Computed properties of LaPd4Sn2 (I4/mcm)

The starting structure is a guess, made by putting other elements into another crystal's structure, and relaxing or resizing it with learned potentials.

How was it computed?
We optimised the atoms and lattice with plane-wave r2SCAN in our DFT code, keeping the symmetry. We then ran the hybrid HSE06 (our DFT code) on the result. For comparison we relaxed it with PBEsol (our DFT code) and the machine-learned potential PET-OMat-S.

Computing times, on virtual CPUs of a shared AMD EPYC server
Method | k-points | One run
r2SCAN (our DFT code) | 6×6×6 | 90 s on 1 CPU
r2SCAN (VASP) | 6×6×6 | not given
PBEsol (our DFT code) | 6×6×6 | 66 s on 1 CPU
r2SCAN+D3(BJ)-ATM (our DFT code) | 6×6×6 | 66 s on 1 CPU
HSE06 (our DFT code) | 6×6×6 | 67 s on 16 CPUs
HISS (our DFT code) | 6×6×6 | 60 s on 16 CPUs
PET-OMat-S | n/a | under 1 s on 1 CPU
One run is the wall time to compute the 14-atom cell from scratch, at fixed geometry with those k-points, plus any analysis of its bands, orbitals and charges, which differs between methods.

HSE06 tends to make a metal's bands too wide and its moments too large, so a GGA is often nearer to measurement. The density of states is a broadened average over interpolated bands, and can be 20% or more from the value at the Fermi level itself.

What does the calculation predict?
Formation energy (eV/atom): r2SCAN gives −0.753, PBEsol gives −0.755, PET-OMat-S gives −0.742
Volume per atom (Å³): r2SCAN gives 20.01, PBEsol gives 19.52, PET-OMat-S gives 20.45
Bulk modulus (GPa): PBEsol gives 130
Density of states within 0.4 eV of E_F (states/eV per atom): r2SCAN gives 0.47, HSE06 gives 0.40, PBEsol gives 0.47
Highest phonon at Γ (cm⁻¹): PBEsol gives 219, PET-OMat-S gives 210

It has no band gap in r2SCAN. It has none in HSE06 or HISS either.

What is known of its stability?
At 0 K, PBEsol finds no imaginary vibration at the zone centre, though PET-OMat-S finds it unstable, with imaginary vibration at the zone centre (down to 29i cm⁻¹).

Where are the atoms?
data_LaPd4Sn2
_symmetry_space_group_name_H-M 'I4/mcm'
_symmetry_Int_Tables_number 140
_cell_length_a 8.038
_cell_length_b 8.038
_cell_length_c 8.67
_cell_angle_alpha 90
_cell_angle_beta 90
_cell_angle_gamma 90
loop_
_atom_site_label
_atom_site_fract_x
_atom_site_fract_y
_atom_site_fract_z
Pd1 0.1445 0.3555 0.1621
Sn1 0.3458 0.1542 0
La1 0 0 0.25